Relaxed structures from a DFT study of interstitial H next to interstitial H in LaAlO3 (R-3c)

They can include metastable forms and reference structures, such as a clean host or a free molecule. Learned potentials proposed many of the starting structures, and made any amorphous part.

A periodic cell (Al32H2La32O96, charge +2), relaxed in HSE06:
162
Lattice="0 0 -13.0697 0 -12.3752 4.3566 -10.7172 6.1876 4.3566" pbc="T T T"
Al -2.621 -1.565 -10.861
Al -5.38 3.107 -10.88
O -1.17 -2.137 -9.888
O -1.235 -7.09 -9.768
O -0.135 -4.629 -9.819
O -3.881 -2.448 -9.773
La -5.383 0.026 -9.753
O -2.809 0.017 -9.824
O -6.592 2.198 -9.753
Al -2.68 -7.711 -8.718
Al -8.038 1.546 -8.709
O -1.468 -3.709 -7.696
O -4.13 0.908 -7.662
O -1.428 -8.607 -7.584
La -5.365 -6.177 -7.619
O -2.548 -6.178 -7.623
La -0.004 -6.181 -7.619
O -4.143 -4.012 -7.593
O -5.22 -1.548 -7.624
La -2.686 -1.543 -7.62
O -6.8 0.625 -7.599
O -1.449 0.631 -7.591
O -7.911 3.083 -7.612
La -5.367 3.097 -7.608
La -2.707 -10.624 -7.474
O -9.526 5.234 -7.536
Al -2.679 -4.629 -6.55
Al -5.358 -0.001 -6.532
Al -8.036 4.631 -6.522
O -3.916 -9.895 -5.458
La -8.016 -7.745 -5.452
O -5.497 -7.72 -5.453
O -6.578 -5.26 -5.495
O -1.22 -5.266 -5.489
La -5.356 -3.102 -5.462
O -2.814 -3.087 -5.468
O -9.279 -0.645 -5.475
O -3.909 -0.631 -5.478
O -1.239 -10.165 -5.406
La -2.669 -7.692 -5.413
O -0.117 -7.722 -5.447
O -9.249 -5.568 -5.377
O -3.9 -5.547 -5.398
O -8.175 -3.09 -5.45
La -10.676 -3.026 -5.439
O -6.585 -0.913 -5.407
O -1.227 -0.908 -5.407
La -8.034 1.544 -5.441
O -5.494 1.546 -5.446
La -2.672 1.543 -5.448
O -9.229 3.711 -5.374
Al -5.373 -6.187 -4.357
Al -8.034 -1.544 -4.356
Al -2.679 -1.549 -4.382
Al -10.705 3.099 -4.362
Al -5.37 3.089 -4.35
Al -2.679 -10.826 -4.33
Al -10.614 -6.229 -4.306
O -6.838 -6.822 -3.323
O -1.457 -6.828 -3.314
O -5.241 -4.653 -3.265
La -2.688 -4.683 -3.299
O -10.589 -4.647 -3.268
La -8.021 -4.63 -3.264
O -1.442 -2.48 -3.254
O -9.48 -2.185 -3.304
O -4.118 -2.209 -3.307
O -7.902 -0.003 -3.266
La -5.381 -0.032 -3.3
O -6.845 2.477 -3.337
O -10.581 4.642 -3.266
O -2.544 -9.288 -3.244
La -0.002 -9.273 -3.25
O -4.137 -7.109 -3.223
O -6.804 -2.458 -3.235
O -2.549 -0.017 -3.244
O -4.187 2.137 -3.181
O -9.515 2.164 -3.214
Al 0.001 -12.374 -2.18
Al -2.678 -7.746 -2.162
Al -10.698 -3.082 -2.171
Al -5.377 -3.106 -2.185
Al -8.039 1.557 -2.19
Al -2.737 1.564 -2.207
La -2.651 -1.75 -1.238
O -6.549 0.954 -1.176
O -0.138 -10.826 -1.088
O -6.56 -8.351 -1.141
O -1.215 -8.363 -1.118
La -10.694 -6.155 -1.055
O -8.173 -6.185 -1.09
La -5.354 -6.194 -1.093
O -2.809 -6.197 -1.089
O -6.595 -4.002 -1.051
O -1.245 -3.994 -1.067
O -3.929 -3.767 -1.128
O -9.271 -3.729 -1.121
La -8.054 -1.557 -1.091
O -5.486 -1.54 -1.088
O -0.127 -1.534 -1.104
La -10.708 3.091 -1.104
O -8.164 3.105 -1.1
O -3.89 -8.666 -1.016
O -9.237 0.635 -1.033
O -3.791 0.548 -0.913
H -1.765 0.415 -0.522
Al -0.003 -9.289 0.012
Al -2.677 -4.664 0.005
Al -8.041 -4.643 0.001
Al -10.702 0 0.002
Al -5.459 0.042 -0.05
H -3.589 -0.416 0.527
O -1.568 -0.547 0.913
O -6.825 -0.62 1.021
O -9.483 3.99 1.041
La -10.692 6.162 1.041
O -1.477 -9.927 1.062
La -8.041 -7.731 1.086
O -5.223 -7.745 1.107
La -2.677 -7.728 1.088
O -1.442 -5.555 1.115
O -6.796 -5.542 1.12
O -9.49 -5.274 1.052
O -4.122 -5.285 1.056
La -5.399 -3.162 1.083
O -7.9 -3.097 1.094
O -2.538 -3.083 1.076
O -9.497 -0.927 1.139
O -10.577 1.533 1.098
O -5.231 1.535 1.105
La -8.058 1.558 1.096
O -6.806 3.729 1.122
O -4.142 -0.923 1.15
Al -5.358 -6.189 2.181
Al 0.001 -6.185 2.177
Al -8.033 -1.544 2.177
Al -10.695 3.081 2.168
O -1.217 -11.452 3.208
O -9.274 -6.813 3.244
O -3.915 -6.819 3.242
O -5.489 -4.625 3.249
O -6.562 -2.159 3.21
O -9.269 2.459 3.236
O -2.819 -9.292 3.281
La -5.37 -9.235 3.27
O -6.59 -7.082 3.312
La -8.034 -4.64 3.274
La -2.68 -4.647 3.27
O -9.251 -2.463 3.325
La -10.709 -0.011 3.263
O -8.161 0.008 3.257
Al -5.355 -3.086 4.346
Al -8.036 -7.734 4.354
O -4.113 -8.38 5.425
O -6.824 -3.724 5.389
La -8.04 -1.547 5.441
O -9.485 0.895 5.402
La -10.705 3.047 5.444
O -7.914 -6.195 5.457
O -9.512 -4.028 5.504
O -10.586 -1.562 5.465
Al -8.041 -4.643 6.537

A periodic cell (Al32H2La32O96), relaxed in HSE06:
162
Lattice="0 0 -13.0697 0 -12.3752 4.3566 -10.7172 6.1876 4.3566" pbc="T T T"
O -1.206 -0.719 -11.782
Al -2.669 -1.552 -10.883
La -2.684 -4.629 -9.801
O -0.213 -4.639 -9.803
O -2.885 0.016 -9.811
La -0.002 -0.011 -9.791
O -1.369 -2.223 -9.669
Al -5.358 -3.094 -8.711
Al -0.001 -3.096 -8.708
Al -8.038 1.545 -8.71
Al -2.677 1.546 -8.685
O -1.323 -8.598 -7.7
O -4.025 -4.005 -7.708
O -6.699 0.639 -7.718
O -1.342 0.639 -7.708
O -9.326 5.298 -7.74
O -2.467 -6.182 -7.621
O -5.145 -1.553 -7.616
La -2.676 -1.552 -7.628
La -8.029 -1.542 -7.626
La -10.715 3.118 -7.619
O -7.818 3.085 -7.614
La -5.355 3.093 -7.623
La -2.665 -10.622 -7.482
O -4 -8.387 -7.524
O -1.323 -3.756 -7.516
O -6.705 -3.742 -7.542
O -9.374 0.895 -7.534
O -4.024 0.902 -7.54
Al -8.037 -4.642 -6.533
Al -2.68 -4.637 -6.538
Al -5.361 0.001 -6.54
O -1.326 -10.148 -5.501
O -5.573 -7.731 -5.451
O -4.017 -5.537 -5.529
O -8.251 -3.09 -5.452
La -5.372 -3.093 -5.45
O -2.894 -3.089 -5.46
O -6.702 -0.899 -5.538
O -1.336 -0.901 -5.528
La -8.048 1.548 -5.452
O -5.578 1.552 -5.455
O -9.398 3.756 -5.547
O -4.001 -9.914 -5.36
La -2.674 -7.693 -5.419
O -0.204 -7.722 -5.444
O -6.69 -5.284 -5.358
La -0.005 -3.092 -5.445
O -9.379 -0.641 -5.352
O -4.018 -0.638 -5.36
O -1.355 -5.294 -5.342
Al -5.364 -6.189 -4.357
Al -8.039 -1.546 -4.357
Al -2.683 -1.546 -4.383
Al -10.706 -6.186 -4.342
O -4.004 -7.081 -3.369
O -6.706 -2.457 -3.365
O -1.359 -2.461 -3.351
O -9.363 2.2 -3.37
O -3.991 2.224 -3.399
O -2.466 -9.286 -3.251
La -8.038 -4.652 -3.272
O -5.156 -4.652 -3.268
La -2.686 -4.682 -3.293
O -10.506 -4.631 -3.251
La -10.706 0.005 -3.271
O -7.829 -0.002 -3.263
La -5.358 0.011 -3.278
O -2.474 -0.015 -3.258
O -10.499 4.636 -3.257
O -6.676 -6.85 -3.169
O -1.343 -6.838 -3.183
O -9.37 -2.19 -3.175
O -4.034 -2.227 -3.211
O -6.679 2.432 -3.164
Al -8.034 -7.735 -2.178
Al -2.68 -7.738 -2.173
Al -10.685 -3.076 -2.164
Al -5.392 -3.111 -2.191
Al -8.043 1.547 -2.177
Al -2.691 1.553 -2.185
Al -10.716 6.187 -2.171
O -4.154 0.72 -1.286
O -4.037 -8.619 -1.196
O -6.707 -3.997 -1.18
O -1.36 -3.988 -1.188
La -2.695 -1.753 -1.229
O -9.401 0.662 -1.186
La -2.684 -10.823 -1.083
O -0.215 -10.822 -1.096
O -8.249 -6.185 -1.092
La -5.371 -6.192 -1.084
O -2.893 -6.193 -1.09
La -0.004 -6.19 -1.085
O -5.571 -1.556 -1.104
La -8.039 -1.536 -1.083
O -0.223 -1.545 -1.095
O -8.259 3.103 -1.097
La -5.362 3.07 -1.093
O -6.714 -8.387 -0.985
O -1.335 -8.37 -1.003
O -4.037 -3.777 -1.012
O -9.371 -3.731 -0.989
O -6.751 0.89 -0.972
H -2.407 0.154 -0.21
Al -5.359 -9.278 -0.003
Al -0.002 -9.28 -0.001
Al -2.681 -4.669 0.012
Al -8.038 -4.641 0.002
Al -10.713 0.002 0.002
Al -5.371 -0.001 -0.013
H -2.952 -0.153 0.211
O -6.698 -5.546 0.997
O -1.333 -5.545 0.991
O -9.387 -0.904 1.003
O -6.694 3.737 0.993
La 0 -12.364 1.109
La -8.029 -7.735 1.097
O -5.147 -7.735 1.092
La -2.676 -7.745 1.09
La -10.705 -3.095 1.095
O -7.826 -3.097 1.097
La -5.358 -3.1 1.101
O -2.472 -3.103 1.085
O -4.121 -0.975 1.067
O -10.504 1.544 1.096
La -8.03 1.543 1.09
O -5.137 1.546 1.096
O -1.356 -9.917 1.151
O -9.375 -5.288 1.183
O -4.017 -5.296 1.184
O -6.728 -0.639 1.165
O -9.382 3.993 1.176
Al -5.361 -6.192 2.181
Al -8.04 -1.545 2.178
Al -10.703 3.087 2.175
Al -5.374 3.101 2.183
O -6.703 -7.082 3.179
O -1.343 -7.078 3.174
O -4.004 -2.457 3.207
O -9.372 -2.446 3.187
La -5.36 -0.011 3.25
O -6.695 2.194 3.182
O -1.239 -11.4 3.291
O -2.888 -9.272 3.273
La -0.002 -9.275 3.258
La -8.048 -4.645 3.271
O -5.577 -4.638 3.265
O -8.258 0.004 3.265
La -8.048 4.645 3.268
O -9.378 -6.826 3.363
O -4.027 -6.83 3.367
O -6.688 -2.183 3.352
O -9.383 2.451 3.365
Al -2.679 -7.706 4.347
Al -8.039 -7.732 4.355
O -7.82 -6.191 5.45
La -5.356 -6.185 5.443
O -9.389 -4.005 5.363
O -10.5 -1.549 5.45
Al -10.716 0.004 6.533
O -9.349 -5.549 7.55

A periodic cell (Al32H2La32O96, charge +2), relaxed in DD-r2SCAN (22.6% exact exchange):
162
Lattice="0 0 -13.0462 0 -12.3347 4.3487 -10.6821 6.1673 4.3487" pbc="T T T"
Al -5.363 3.097 -10.86
Al -2.617 -1.561 -10.842
O -1.184 -2.176 -9.884
O -0.075 -4.618 -9.797
O -2.741 0.016 -9.805
O -1.243 -7.029 -9.736
O -3.885 -2.4 -9.744
La -5.371 0.024 -9.735
O -6.585 2.227 -9.726
Al -2.672 -7.685 -8.702
Al -8.015 1.542 -8.694
O -1.45 -3.738 -7.693
O -4.105 0.865 -7.659
O -1.417 -8.54 -7.552
La -5.348 -6.154 -7.606
O -2.602 -6.155 -7.612
La -0.002 -6.157 -7.607
O -4.117 -3.953 -7.565
O -5.266 -1.54 -7.614
La -2.677 -1.538 -7.605
O -6.768 0.669 -7.569
O -1.433 0.673 -7.562
O -7.947 3.077 -7.603
La -5.349 3.088 -7.596
La -2.685 -10.587 -7.463
O -9.486 5.262 -7.511
Al -2.672 -4.614 -6.538
Al -5.343 -0.001 -6.52
Al -0.001 0.001 -6.525
Al -8.013 4.617 -6.511
O -3.919 -9.904 -5.46
O -6.574 -5.288 -5.498
O -1.231 -5.292 -5.493
La -5.342 -3.092 -5.45
O -2.745 -3.08 -5.455
O -9.261 -0.684 -5.482
O -3.911 -0.673 -5.483
O -1.249 -10.093 -5.383
La -7.993 -7.718 -5.442
O -5.424 -7.698 -5.438
La -2.667 -7.666 -5.404
O -0.059 -7.7 -5.433
O -9.238 -5.508 -5.357
O -3.904 -5.491 -5.378
O -8.091 -3.082 -5.436
La -10.646 -3.021 -5.43
O -6.579 -0.871 -5.386
O -1.239 -0.865 -5.386
La -8.011 1.541 -5.433
O -5.416 1.538 -5.432
La -2.667 1.538 -5.44
O -9.217 3.74 -5.356
Al -2.672 -1.545 -4.374
Al -10.672 3.088 -4.354
Al -2.672 -10.79 -4.322
Al -10.588 -6.205 -4.3
Al -5.357 -6.167 -4.349
Al -8.009 -1.539 -4.348
Al -5.354 3.079 -4.342
O -6.804 -6.838 -3.326
O -1.44 -6.844 -3.318
La -2.677 -4.668 -3.292
O -10.621 -4.627 -3.266
La -7.996 -4.615 -3.257
O -5.285 -4.635 -3.263
O -9.439 -2.216 -3.31
O -4.095 -2.242 -3.313
O -7.937 -0.001 -3.262
La -5.361 -0.028 -3.294
O -6.809 2.427 -3.34
O -10.61 4.629 -3.264
La -8.015 4.627 -3.263
O -2.598 -9.255 -3.242
La -0.001 -9.243 -3.246
O -4.112 -7.042 -3.203
O -6.771 -2.408 -3.213
O -1.425 -2.431 -3.236
O -2.603 -0.016 -3.24
O -9.47 2.202 -3.195
O -4.16 2.175 -3.16
Al -2.672 -7.721 -2.158
Al -10.664 -3.07 -2.166
Al -5.362 -3.097 -2.182
Al -8.013 1.551 -2.185
Al -2.727 1.561 -2.203
O -6.556 -8.369 -1.152
La -2.658 -1.748 -1.233
O -6.54 0.905 -1.186
O -0.077 -10.794 -1.082
O -1.227 -8.381 -1.131
O -8.089 -6.166 -1.085
La -5.342 -6.177 -1.089
O -2.742 -6.179 -1.084
La -10.665 -6.14 -1.053
O -1.253 -3.949 -1.054
O -9.254 -3.759 -1.135
O -3.927 -3.795 -1.144
La -8.03 -1.552 -1.09
O -5.405 -1.54 -1.082
O -0.076 -1.532 -1.097
La -10.677 3.08 -1.1
O -8.079 3.09 -1.093
O -3.893 -8.597 -1.004
O -6.587 -3.952 -1.038
O -9.222 0.671 -1.021
O -3.788 0.585 -0.9
H -1.777 0.401 -0.537
Al -0.004 -9.258 0.011
Al -2.671 -4.65 0.006
Al -8.017 -4.629 0.001
Al -10.668 0 0.001
Al -5.437 0.037 -0.047
Al -8.011 4.625 -0.003
H -3.567 -0.4 0.538
O -1.556 -0.585 0.902
O -1.459 -9.935 1.048
O -9.447 -5.296 1.039
O -4.1 -5.306 1.04
O -6.788 -0.659 1.01
O -9.441 3.94 1.03
La -10.655 6.143 1.038
O -5.269 -7.717 1.101
La -2.669 -7.703 1.087
O -6.765 -5.484 1.134
O -1.43 -5.494 1.131
O -7.935 -3.085 1.089
La -5.38 -3.147 1.082
O -2.596 -3.072 1.071
O -10.602 1.531 1.09
O -5.267 1.532 1.099
La -8.032 1.551 1.095
O -6.772 3.758 1.135
O -9.452 -0.879 1.151
O -4.123 -0.883 1.164
Al -5.343 -6.17 2.177
Al -0.001 -6.165 2.173
Al -8.009 -1.54 2.173
Al -10.663 3.071 2.164
O -1.22 -11.452 3.186
O -9.258 -6.836 3.222
O -3.914 -6.84 3.219
O -5.412 -4.615 3.249
O -6.558 -2.198 3.191
O -9.254 2.41 3.215
O -2.748 -9.263 3.279
La -5.357 -9.207 3.268
O -6.581 -7.023 3.319
La -8.012 -4.624 3.266
La -2.674 -4.632 3.263
O -9.237 -2.415 3.329
La -10.678 -0.014 3.258
O -8.076 0.005 3.256
Al -5.339 -3.077 4.339
O -4.091 -8.386 5.404
O -7.95 -6.172 5.443
O -6.789 -3.752 5.37
O -10.614 -1.553 5.45
La -8.014 -1.543 5.433
O -9.445 0.856 5.38
La -10.669 3.04 5.43
O -9.468 -3.97 5.507
Al -8.017 -4.628 6.526

A periodic cell (Al32H2La32O96), relaxed in DD-r2SCAN (22.6% exact exchange):
162
Lattice="0 0 -13.0462 0 -12.3347 4.3487 -10.6821 6.1673 4.3487" pbc="T T T"
O -1.201 -0.75 -11.785
Al -2.66 -1.548 -10.865
La -2.671 -4.615 -9.785
O -0.165 -4.62 -9.792
O -2.83 0.019 -9.798
O -1.367 -2.241 -9.669
Al -5.339 -3.084 -8.697
Al 0 -3.086 -8.694
Al -2.668 1.541 -8.671
O -1.318 -8.547 -7.674
O -4.006 -3.963 -7.681
O -6.67 0.667 -7.692
O -1.329 0.667 -7.684
O -9.292 5.309 -7.711
O -2.503 -6.165 -7.605
O -5.173 -1.551 -7.6
La -8.006 -1.538 -7.613
La -2.669 -1.546 -7.617
La -10.681 3.102 -7.606
O -7.839 3.073 -7.599
La -5.341 3.082 -7.609
La -2.658 -10.59 -7.473
O -3.986 -8.387 -7.529
O -6.677 -3.763 -7.548
O -1.314 -3.777 -7.524
O -9.336 0.855 -7.54
O -4.003 0.863 -7.545
Al -2.67 -4.622 -6.528
Al -5.343 0.001 -6.529
O -1.329 -10.082 -5.479
O -4.007 -5.485 -5.502
O -2.837 -3.076 -5.456
O -6.685 -0.861 -5.513
O -1.337 -0.862 -5.503
O -5.512 1.55 -5.451
O -9.37 3.778 -5.519
O -3.996 -9.908 -5.362
O -5.51 -7.702 -5.446
La -2.663 -7.668 -5.411
O -0.157 -7.695 -5.441
O -6.671 -5.293 -5.364
O -8.177 -3.076 -5.448
La -5.35 -3.082 -5.442
La 0.001 -3.081 -5.438
O -9.352 -0.666 -5.357
O -4.011 -0.666 -5.364
La -8.016 1.542 -5.442
La -10.68 6.157 -5.431
O -1.353 -5.303 -5.349
Al -5.346 -6.169 -4.351
Al -8.011 -1.541 -4.351
Al -2.673 -1.541 -4.376
Al -10.671 -6.168 -4.337
O -9.328 2.22 -3.351
O -3.974 2.242 -3.379
O -3.987 -7.031 -3.35
La -2.677 -4.666 -3.288
La -8.014 -4.635 -3.268
O -5.183 -4.639 -3.258
O -6.676 -2.418 -3.347
O -1.344 -2.426 -3.336
La -10.673 0.005 -3.266
O -7.848 -0.005 -3.254
La -5.342 0.011 -3.268
O -2.503 -9.258 -3.243
O -6.65 -6.86 -3.183
O -1.333 -6.849 -3.197
O -10.518 -4.62 -3.243
O -4.011 -2.252 -3.22
O -9.335 -2.22 -3.19
O -2.51 -0.018 -3.25
O -6.653 2.39 -3.18
O -10.51 4.618 -3.248
Al -8.007 -7.709 -2.176
Al -2.67 -7.712 -2.171
Al -10.651 -3.067 -2.162
Al -5.371 -3.1 -2.188
Al -8.015 1.542 -2.174
Al -2.681 1.548 -2.183
O -4.139 0.751 -1.263
O -4.026 -8.557 -1.175
O -6.688 -3.947 -1.16
O -1.354 -3.947 -1.17
La -2.682 -1.744 -1.226
O -9.373 0.694 -1.167
La -2.671 -10.788 -1.082
O -0.167 -10.783 -1.099
O -8.175 -6.161 -1.096
La -5.349 -6.172 -1.084
O -2.837 -6.169 -1.094
La -8.008 -1.532 -1.083
O -5.504 -1.546 -1.108
O -0.175 -1.539 -1.099
O -8.183 3.095 -1.1
La -5.342 3.066 -1.093
O -6.695 -8.387 -0.999
O -1.335 -8.371 -1.018
O -4.023 -3.787 -1.025
O -9.347 -3.749 -1.003
O -6.73 0.859 -0.987
H -2.404 0.152 -0.211
Al -5.34 -9.248 -0.004
Al -0.001 -9.25 -0.002
Al -2.671 -4.653 0.01
Al -8.011 -4.626 0.001
Al -10.677 0.002 0
Al -5.352 0.001 -0.013
H -2.936 -0.152 0.209
O -6.67 -5.5 1.007
O -1.324 -5.499 1.003
O -9.351 -0.874 1.014
O -6.667 3.754 1.004
La -0.002 -12.324 1.103
O -1.347 -9.918 1.129
La -8.006 -7.708 1.092
O -5.175 -7.714 1.093
La -2.669 -7.719 1.086
La -10.673 -3.085 1.092
O -7.845 -3.09 1.098
La -5.342 -3.086 1.096
O -2.507 -3.096 1.086
O -4.103 -0.943 1.081
O -6.701 -0.671 1.142
O -10.512 1.535 1.096
La -8.005 1.538 1.086
O -5.166 1.539 1.098
O -9.337 -5.306 1.162
O -3.998 -5.312 1.161
O -9.344 3.945 1.155
Al -10.68 -6.167 2.178
Al -5.343 -6.17 2.175
Al -8.012 -1.54 2.172
Al -10.665 3.075 2.169
Al -5.357 3.093 2.179
O -6.686 -7.022 3.19
O -1.342 -7.022 3.186
O -9.345 -2.403 3.198
O -3.993 -2.416 3.218
La -5.339 -0.01 3.244
O -6.678 2.223 3.193
O -1.237 -11.391 3.266
O -2.833 -9.238 3.262
O -9.352 -6.834 3.341
O -4.017 -6.835 3.344
La -8.016 -4.629 3.263
O -5.511 -4.619 3.253
O -6.67 -2.204 3.331
La -10.68 -0.003 3.264
O -8.182 0.007 3.252
O -9.355 2.414 3.343
Al -8.012 -7.707 4.346
Al -2.67 -7.681 4.337
Al -8.01 1.54 4.35
O -7.84 -6.174 5.444
La -5.342 -6.163 5.432
O -9.352 -3.963 5.365
O -10.511 -1.547 5.443
Al -8.01 -4.627 6.524
Al -10.68 0.003 6.521
La -8.017 -7.704 7.61
O -9.321 -5.496 7.554
La -10.68 -3.08 7.6

A periodic cell (Al32H2La32O96, charge +2), relaxed in r2SCAN:
162
Lattice="0 0 -13.1111 0 -12.3986 4.3704 -10.7375 6.1993 4.3704" pbc="T T T"
Al -2.63 -1.567 -10.898
Al -5.392 3.113 -10.915
O -1.188 -2.165 -9.921
O -2.787 0.017 -9.855
O -1.25 -7.083 -9.796
O -0.109 -4.639 -9.849
O -3.905 -2.429 -9.806
La -5.396 0.024 -9.786
O -6.618 2.223 -9.784
La -8.034 4.639 -9.839
Al -2.687 -7.725 -8.745
Al -8.056 1.549 -8.737
O -1.46 -3.739 -7.721
O -4.128 0.887 -7.687
O -1.424 -8.605 -7.605
La -5.376 -6.187 -7.644
O -2.582 -6.19 -7.647
La -0.003 -6.191 -7.644
O -4.14 -3.996 -7.616
O -5.26 -1.551 -7.649
La -2.692 -1.546 -7.645
O -6.804 0.65 -7.621
O -1.442 0.656 -7.612
O -7.955 3.09 -7.637
La -5.377 3.103 -7.633
O -9.532 5.267 -7.56
La -2.707 -10.643 -7.498
Al -2.686 -4.638 -6.571
Al -5.37 -0.001 -6.553
Al -0.001 0.001 -6.557
Al -8.053 4.64 -6.543
O -3.937 -9.937 -5.477
O -5.482 -7.736 -5.468
O -0.092 -7.737 -5.464
O -6.605 -5.294 -5.513
O -1.236 -5.298 -5.508
O -8.165 -3.096 -5.467
La -5.369 -3.107 -5.478
O -2.792 -3.094 -5.484
La -10.7 -3.036 -5.456
O -9.309 -0.667 -5.495
O -3.93 -0.656 -5.498
La -8.052 1.548 -5.459
O -5.477 1.548 -5.462
La -2.68 1.546 -5.465
O -1.254 -10.163 -5.42
La -2.679 -7.707 -5.431
O -9.282 -5.555 -5.395
O -3.922 -5.536 -5.415
O -6.611 -0.893 -5.423
O -1.244 -0.887 -5.423
O -9.262 3.741 -5.392
Al -5.385 -6.199 -4.37
Al -2.686 -1.553 -4.396
Al -8.051 -1.547 -4.37
Al -10.728 3.104 -4.376
Al -5.381 3.095 -4.363
Al -2.686 -10.846 -4.343
Al -10.636 -6.239 -4.321
O -2.579 -9.305 -3.256
La -0.002 -9.291 -3.261
O -6.84 -6.857 -3.334
O -1.45 -6.862 -3.325
O -10.638 -4.654 -3.279
O -5.28 -4.661 -3.275
La -2.693 -4.692 -3.309
La -8.037 -4.639 -3.274
O -1.435 -2.462 -3.262
O -9.489 -2.21 -3.316
O -4.118 -2.236 -3.32
O -7.946 -0.002 -3.276
La -5.39 -0.029 -3.31
O -2.585 -0.017 -3.255
O -6.847 2.459 -3.348
O -10.632 4.651 -3.277
La -8.057 4.652 -3.28
O -4.136 -7.1 -3.231
O -6.808 -2.442 -3.243
O -9.522 2.191 -3.223
O -4.184 2.165 -3.189
Al -2.686 -7.761 -2.169
Al -10.719 -3.087 -2.177
Al -5.39 -3.112 -2.192
Al -8.056 1.559 -2.197
Al -2.742 1.567 -2.212
La -2.665 -1.756 -1.241
O -6.577 0.932 -1.18
O -0.111 -10.848 -1.09
O -6.587 -8.391 -1.146
O -1.232 -8.403 -1.123
La -10.719 -6.17 -1.059
O -8.163 -6.197 -1.093
La -5.368 -6.208 -1.095
O -2.789 -6.209 -1.092
O -6.62 -3.989 -1.053
O -1.258 -3.984 -1.069
O -9.301 -3.758 -1.126
O -3.948 -3.794 -1.134
La -8.072 -1.561 -1.096
O -5.471 -1.545 -1.09
O -0.103 -1.538 -1.106
La -10.732 3.096 -1.107
O -8.154 3.109 -1.102
O -3.911 -8.66 -1.018
O -9.269 0.657 -1.036
O -3.815 0.571 -0.916
H -1.773 0.398 -0.514
Al -0.004 -9.307 0.012
Al -8.058 -4.653 0.001
Al -2.684 -4.674 0.006
Al -10.724 0 0.001
Al -5.473 0.039 -0.048
Al -8.053 4.65 -0.003
H -3.599 -0.398 0.515
O -1.557 -0.571 0.918
O -6.827 -0.645 1.026
O -9.492 3.976 1.044
La -10.713 6.175 1.046
O -1.467 -9.97 1.066
O -5.263 -7.759 1.109
La -2.684 -7.744 1.093
O -6.8 -5.532 1.126
O -1.437 -5.545 1.122
O -9.498 -5.307 1.054
O -4.122 -5.316 1.057
La -5.409 -3.164 1.087
O -7.944 -3.103 1.098
O -2.574 -3.09 1.08
O -9.504 -0.906 1.144
O -10.627 1.537 1.099
O -5.269 1.538 1.107
La -8.075 1.56 1.1
O -6.809 3.758 1.128
O -4.14 -0.904 1.154
Al -5.37 -6.201 2.188
Al -0.001 -6.197 2.184
Al -8.051 -1.547 2.184
Al -10.717 3.086 2.175
O -1.232 -11.495 3.217
O -3.935 -6.854 3.25
O -6.591 -2.187 3.22
O -9.3 2.441 3.244
La -5.384 -9.254 3.283
O -2.798 -9.309 3.292
O -6.615 -7.076 3.324
O -9.305 -6.849 3.252
La -2.688 -4.655 3.279
La -8.053 -4.648 3.283
O -5.473 -4.635 3.261
O -9.283 -2.446 3.336
La -10.733 -0.013 3.275
O -8.15 0.007 3.269
Al -5.367 -3.092 4.36
O -4.113 -8.415 5.441
O -6.826 -3.754 5.406
O -9.494 0.876 5.418
O -7.959 -6.206 5.473
O -9.518 -4.012 5.522
O -10.636 -1.564 5.481
La -8.056 -1.551 5.459
La -10.726 3.055 5.459
Al -8.058 -4.652 6.558
